Relaxed point defects in Y3TaPd12 (P4/mmm)

Each is one defect in a periodic cell, named by the atoms that it adds and removes. Nearby atoms may have rearranged, and its site needn't be the most stable one. Unless it was free, the lattice is the bulk crystal's, which may come from another functional.

One interstitial He atom (HePd24Ta2Y6), relaxed in r2SCAN with the lattice free:
33
Lattice="-4.0835 -4.0668 0 0 4.0668 -16.2595 0 0 -32.5191" pbc="T T T"
Y -4.072 -0.008 -44.646
Pd -2.039 2.016 -44.566
Ta -4.081 -0.008 -40.65
Pd -2.039 2.025 -40.65
Pd -4.081 -2.042 -38.825
Pd -2.039 -0.008 -38.821
Pd -2.039 2.034 -36.734
Y -0.007 4.059 -36.654
Pd -2.039 -0.008 -34.767
Pd -4.081 -2.042 -34.613
He -2.039 -0.008 -32.52
Pd -4.081 -2.042 -30.428
Pd -2.039 -0.008 -30.273
Y -0.007 4.059 -28.386
Pd -2.039 2.034 -28.307
Pd -4.081 -2.042 -26.215
Pd -2.039 -0.008 -26.22
Ta -4.081 -0.008 -24.39
Pd -2.039 2.025 -24.39
Pd -4.081 -2.042 -22.566
Pd -2.039 -0.008 -22.564
Pd -2.039 2.016 -20.474
Y -4.072 -0.008 -20.395
Pd -4.081 -2.042 -18.353
Pd -2.039 -0.008 -18.394
Pd -2.039 -1.92 -16.261
Y -3.995 -0.008 -16.261
Y -0.084 -0.008 -16.261
Pd -2.039 1.904 -16.261
Pd -4.081 -2.042 -14.168
Pd -2.039 -0.008 -14.127
Pd -4.081 -2.042 -9.956
Pd -2.039 -0.008 -9.958

One interstitial B atom (BPd60Ta5Y15), relaxed in r2SCAN with the lattice free:
81
Lattice="8.1097 -4.0548 0 4.0548 8.1097 0 0 0 16.2751" pbc="T T T"
Pd 6.096 -2.039 0.002
Y 4.091 -0.032 0.035
Y 8.076 0.031 0.035
Pd 2.029 2.027 0.044
Pd 6.071 2.037 0.002
Pd 10.128 2.014 0.002
Y 12.135 4.019 0.035
Y 4.088 4.089 0.035
Pd 6.094 6.094 0.002
Pd 8.107 -2.029 2.077
Pd 2.029 -0.005 2.077
Pd 6.084 -0.001 2.098
Pd 4.06 2.027 2.077
Pd 8.106 2.033 2.089
Pd 10.132 4.049 2.089
Pd 2.028 4.058 2.077
Pd 6.09 4.059 2.089
Pd 4.056 6.081 2.098
Pd 8.116 6.075 2.089
Y 8.109 -4.052 4.096
Y 4.053 -0.003 4.096
Y 8.114 0.001 4.096
Y 4.058 4.051 4.096
Y 8.111 4.054 4.101
Pd 6.086 -2.027 4.197
Pd 2.029 2.027 4.187
Pd 6.081 2.025 4.197
Pd 10.14 2.024 4.197
Pd 6.082 6.084 4.197
Pd 4.059 -2.027 6.291
Pd 8.115 -2.028 6.29
Pd 2.029 0.003 6.29
Pd 6.084 -0.001 6.292
Pd 4.053 2.027 6.29
Pd 8.108 2.026 6.291
Pd 2.029 4.05 6.29
Pd 6.083 4.057 6.291
Pd 10.14 4.051 6.291
Pd 4.056 6.081 6.292
Pd 6.09 -2.032 8.131
Ta 0.002 0.002 8.113
Ta 4.053 0 8.113
Ta 8.114 -0.001 8.113
Pd 2.029 2.027 8.14
Pd 6.078 2.031 8.131
Pd 10.134 2.021 8.131
Ta 4.056 4.051 8.113
Ta 8.111 4.054 8.113
Pd 6.088 6.088 8.131
Pd 8.11 -2.03 9.975
Pd 2.03 -0.002 9.975
Pd 6.084 -0.001 9.955
Pd 4.058 2.028 9.975
Pd 8.105 2.032 9.962
Pd 10.133 4.048 9.962
Pd 2.027 4.056 9.975
Pd 6.089 4.061 9.962
Pd 4.056 6.081 9.955
Pd 8.117 6.076 9.962
Pd 2.029 2.027 12.025
Pd 6.096 -2.04 12.051
Y 4.093 -0.033 12.126
Y 8.074 0.032 12.126
Pd 6.071 2.039 12.051
Pd 10.126 2.014 12.051
Y 12.134 4.018 12.126
Y 4.089 4.091 12.126
Pd 6.096 6.094 12.051
Y 8.111 4.054 12.164
Pd 4.08 -2.025 14.179
Pd 8.034 -2.034 14.184
Pd 2.034 -0.078 14.184
Pd 6.084 -0.001 14.182
Pd 10.133 0.076 14.184
B 2.029 2.027 14.192
Pd 4.133 2.032 14.184
Pd 8.087 2.024 14.179
Pd 10.141 4.03 14.179
Pd 6.081 4.078 14.179
Pd 4.056 6.081 14.182
Y 8.111 4.054 16.271

One interstitial C atom (CPd60Ta5Y15), relaxed in r2SCAN with the lattice free:
81
Lattice="8.1103 -4.0552 0 4.0552 8.1103 0 0 0 16.2691" pbc="T T T"
C 2.04 2.016 2.035
Pd 4.08 -2.032 2.067
Pd 8.084 -2.041 2.063
Pd 2.042 -0.05 2.063
Pd 6.095 -0.012 2.064
Pd 10.148 0.027 2.063
Pd 4.105 2.018 2.063
Pd 8.11 2.009 2.067
Pd 10.157 4.031 2.067
Pd 6.088 4.056 2.067
Pd 4.067 6.071 2.064
Y 4.118 -0.057 4.132
Y 8.072 0.034 4.132
Y 8.122 4.044 4.076
Y 12.132 3.993 4.132
Y 4.112 4.094 4.132
Pd 6.114 -2.054 4.186
Pd 2.04 2.016 4.182
Pd 6.076 2.031 4.186
Pd 10.135 1.997 4.186
Pd 6.11 6.09 4.186
Pd 8.125 -2.041 6.266
Pd 2.042 -0.009 6.266
Pd 6.095 -0.012 6.294
Pd 4.064 2.018 6.266
Pd 8.114 2.023 6.285
Pd 2.037 4.041 6.266
Pd 10.143 4.035 6.285
Pd 6.102 4.052 6.285
Pd 4.067 6.071 6.294
Pd 8.131 6.064 6.285
Pd 6.105 -2.045 8.116
Ta 0.013 -0.007 8.135
Ta 4.063 -0.01 8.135
Ta 8.127 -0.013 8.135
Pd 2.04 2.016 8.105
Pd 6.085 2.022 8.116
Pd 10.144 2.006 8.116
Ta 4.066 4.039 8.135
Ta 8.122 4.044 8.136
Pd 6.101 6.081 8.116
Pd 8.127 -2.04 9.956
Pd 2.04 -0.007 9.956
Pd 6.095 -0.012 9.952
Pd 4.062 2.017 9.956
Pd 8.118 2.014 9.955
Pd 2.039 4.039 9.956
Pd 6.093 4.048 9.955
Pd 10.152 4.04 9.955
Pd 4.067 6.071 9.952
Pd 8.126 6.073 9.955
Pd 6.099 -2.038 12.051
Y 4.063 -0.013 12.15
Y 8.126 -0.01 12.15
Pd 2.04 2.016 12.063
Pd 6.091 2.015 12.051
Pd 10.151 2.012 12.051
Y 4.068 4.04 12.15
Y 8.122 4.044 12.145
Pd 6.094 6.075 12.051
Y 4.066 8.103 12.15
Pd 6.095 -0.012 14.142
Pd 4.067 6.071 14.142
Pd 8.125 -2.04 14.173
Pd 2.041 -0.009 14.173
Pd 4.065 2.017 14.173
Pd 8.116 2.026 14.156
Pd 2.039 4.041 14.173
Pd 10.14 4.037 14.156
Pd 6.105 4.05 14.156
Pd 8.129 6.061 14.156
Pd 6.114 -2.053 16.249
Y 4.116 -0.058 16.194
Y 8.074 0.035 16.194
Pd 2.04 2.016 16.23
Pd 6.076 2.03 16.249
Pd 10.136 1.997 16.249
Y 8.122 4.044 16.248
Y 12.131 3.995 16.194
Y 4.113 4.092 16.194
Pd 6.108 6.09 16.249

One interstitial Al atom (AlPd60Ta5Y15), relaxed in r2SCAN with the lattice free:
81
Lattice="8.1317 -4.0658 0 4.0658 8.1317 0 0 0 16.3465" pbc="T T T"
Pd 6.106 -2.058 0.05
Y 4.102 -0.026 0.028
Y 8.119 0.003 0.028
Pd 6.116 2.035 0.05
Pd 10.163 2.027 0.05
Y 4.093 4.079 0.028
Y 8.144 4.054 0.011
Pd 6.125 6.082 0.05
Y 4.063 8.096 0.028
Pd 2.045 2.021 0.293
Pd 8.105 -2.047 2.118
Pd 2.047 -0.05 2.118
Pd 6.111 -0.012 2.108
Pd 10.174 0.027 2.118
Pd 4.117 2.024 2.118
Pd 8.133 2.025 2.106
Pd 10.173 4.044 2.106
Pd 6.115 4.065 2.106
Pd 4.078 6.087 2.108
Pd 8.154 6.083 2.106
Y 4.079 -0.015 4.12
Y 8.143 -0.008 4.12
Y 4.081 4.055 4.12
Y 8.144 4.054 4.112
Y 4.075 8.119 4.12
Pd 6.11 -2.045 4.217
Pd 2.045 2.021 4.2
Pd 6.112 2.022 4.217
Pd 10.176 2.022 4.217
Pd 6.112 6.086 4.217
Pd 8.147 -2.045 6.31
Pd 2.045 -0.008 6.31
Pd 6.111 -0.012 6.306
Pd 4.074 2.021 6.31
Pd 8.145 2.022 6.304
Pd 2.045 4.051 6.31
Pd 6.112 4.053 6.304
Pd 10.176 4.055 6.304
Pd 4.078 6.087 6.306
Pd 8.143 6.086 6.304
Pd 6.106 -2.046 8.14
Ta 4.079 -0.016 8.119
Ta 8.143 -0.008 8.119
Pd 6.115 2.023 8.14
Pd 10.175 2.026 8.14
Ta 4.082 4.055 8.119
Ta 8.144 4.054 8.125
Pd 6.113 6.083 8.14
Ta 4.074 8.119 8.119
Pd 2.045 2.021 8.158
Pd 8.123 -2.046 9.966
Pd 2.047 -0.033 9.966
Pd 6.111 -0.012 9.969
Pd 4.099 2.023 9.966
Pd 8.14 2.025 9.972
Pd 2.043 4.075 9.966
Pd 6.114 4.058 9.972
Pd 10.173 4.051 9.972
Pd 4.078 6.087 9.969
Pd 8.147 6.084 9.972
Pd 2.045 2.021 11.854
Pd 6.107 -2.059 12.032
Pd 6.115 2.036 12.032
Pd 10.162 2.026 12.032
Pd 6.126 6.083 12.032
Y 4.105 -0.028 12.166
Y 8.116 0.005 12.166
Y 4.094 4.082 12.166
Y 8.144 4.054 12.181
Y 4.062 8.093 12.166
Pd 4.199 -2.07 14.229
Pd 7.821 -2.086 14.232
Pd 2.086 -0.334 14.232
Pd 6.111 -0.012 14.234
Pd 10.135 0.311 14.232
Pd 8.023 2.047 14.229
Pd 4.401 2.063 14.232
Pd 10.151 3.933 14.229
Pd 6.137 4.175 14.229
Pd 4.078 6.087 14.234
Al 2.045 2.021 14.265

One interstitial P atom (PPd60Ta5Y15), relaxed in r2SCAN with the lattice free:
81
Lattice="8.1321 -4.066 0 4.066 8.1321 0 0 0 16.3078" pbc="T T T"
P 2.038 2.014 2.023
Pd 4.141 -2.066 2.067
Pd 7.926 -2.071 2.068
Pd 2.058 -0.23 2.068
Pd 6.104 -0.019 2.066
Pd 10.15 0.193 2.068
Pd 4.282 2.034 2.068
Pd 8.067 2.028 2.067
Pd 10.156 3.978 2.067
Pd 6.118 4.117 2.067
Pd 4.071 6.08 2.066
Y 4.126 -0.066 4.15
Y 8.082 0.029 4.15
Y 8.137 4.047 4.096
Y 12.155 3.992 4.15
Y 4.119 4.102 4.15
Pd 6.112 -2.073 4.227
Pd 6.096 2.035 4.227
Pd 10.149 2.006 4.227
Pd 6.125 6.088 4.227
Pd 2.038 2.014 4.331
Pd 8.128 -2.054 6.303
Pd 2.041 -0.028 6.303
Pd 6.104 -0.019 6.321
Pd 4.08 2.017 6.303
Pd 8.129 2.021 6.314
Pd 10.163 4.04 6.314
Pd 2.035 4.057 6.303
Pd 6.111 4.055 6.314
Pd 4.071 6.08 6.321
Pd 8.145 6.073 6.314
Pd 6.109 -2.057 8.143
Pd 2.038 2.014 8.125
Pd 6.099 2.019 8.143
Pd 10.165 2.01 8.143
Pd 6.109 6.085 8.143
Ta 4.068 -0.02 8.167
Ta 8.14 -0.017 8.167
Ta 4.072 4.044 8.167
Ta 8.137 4.047 8.164
Ta 4.07 8.116 8.167
Pd 8.142 -2.053 9.975
Pd 2.039 -0.013 9.975
Pd 6.104 -0.019 9.973
Pd 4.066 2.015 9.975
Pd 8.135 2.014 9.976
Pd 2.037 4.042 9.975
Pd 6.104 4.05 9.976
Pd 10.17 4.045 9.976
Pd 4.071 6.08 9.973
Pd 8.139 6.081 9.976
Pd 6.106 -2.053 12.069
Pd 2.038 2.014 12.085
Pd 6.102 2.015 12.069
Pd 10.169 2.012 12.069
Pd 6.105 6.082 12.069
Y 4.071 -0.021 12.164
Y 8.137 -0.017 12.164
Y 4.073 4.047 12.164
Y 8.137 4.047 12.169
Y 4.069 8.114 12.164
Pd 8.117 -2.055 14.174
Pd 2.041 -0.039 14.174
Pd 6.104 -0.019 14.16
Pd 4.091 2.017 14.174
Pd 8.125 2.025 14.173
Pd 10.159 4.035 14.173
Pd 2.035 4.068 14.174
Pd 6.115 4.06 14.173
Pd 4.071 6.08 14.16
Pd 8.149 6.069 14.173
Pd 2.038 2.014 16.075
Pd 6.111 -2.072 16.249
Y 4.123 -0.067 16.214
Y 8.085 0.029 16.214
Pd 6.097 2.035 16.249
Pd 10.149 2.008 16.249
Y 12.155 3.995 16.214
Y 4.119 4.099 16.214
Pd 6.125 6.087 16.249
Y 8.137 4.047 16.264
